Relaxed point defects in GeSi2Se6 (Ibam)

Each is one defect in a periodic cell, named by the atoms that it adds and removes. Nearby atoms may have rearranged, and its site needn't be the most stable one. Unless it was free, the lattice is the bulk crystal's, which may come from another functional.

As in place of one Ge atom (AsGe5Se36Si12, charge -1), loosely relaxed in r2SCAN+rVV10:
54
Lattice="-4.6736 3.0597 8.9333 -9.3473 -6.1195 0 4.6736 -9.1792 8.9333" pbc="T T T"
Si -9.394 -5.959 1.399
Si -4.652 -3.044 1.484
Se -5.891 -4.345 2.901
Se -3.433 -1.753 2.933
Se -8.434 -7.291 2.995
As -9.832 -5.995 4.525
Ge -4.676 -3.059 4.47
Ge -4.7 -9.168 4.553
Se -3.424 1.687 5.882
Se -1.264 -7.418 5.96
Se 1.202 -4.836 5.955
Se -3.535 -4.431 6.015
Se -5.858 -1.738 6.033
Se -3.481 -10.512 6.075
Se -5.885 -7.872 6.128
Se -8.21 -4.896 6.1
Se -1.053 -1.652 6.347
Si -0.051 -6.103 7.387
Si -4.657 -9.195 7.528
Si -4.675 -3.076 7.466
Si -9.29 -6.267 7.559
Se -3.291 -14.136 8.802
Se 1.144 -7.397 8.811
Se -1.187 -4.778 8.859
Se -5.885 -4.359 8.919
Se -3.481 -1.8 8.934
Se -8.182 -1.307 8.949
Se -5.792 1.779 8.854
Se -1.134 -10.901 8.956
Se -5.795 -10.518 8.992
Se -3.46 -7.901 8.983
Se -10.49 -4.902 8.996
Se -8.06 -7.43 9.129
Si 0.005 -6.092 10.298
Si -4.694 -3.075 10.377
Si -4.639 -9.198 10.451
Si -9.33 -6.129 10.492
Se -5.893 -13.572 11.324
Se -8.204 -10.845 11.743
Se -1.167 -7.427 11.747
Se -3.507 -4.41 11.808
Se -5.869 -1.731 11.804
Se -3.436 -10.49 11.902
Se -5.829 -7.853 11.881
Se -10.608 -7.383 11.934
Se -8.153 -4.8 11.946
Ge 0.052 -6.125 13.303
Ge -4.695 -3.072 13.348
Ge -4.628 -9.156 13.438
Se -1.107 -4.83 14.893
Se -5.848 -10.47 14.973
Se -3.442 -7.839 14.999
Si 0.104 -6.181 16.317
Si -4.657 -9.16 16.425
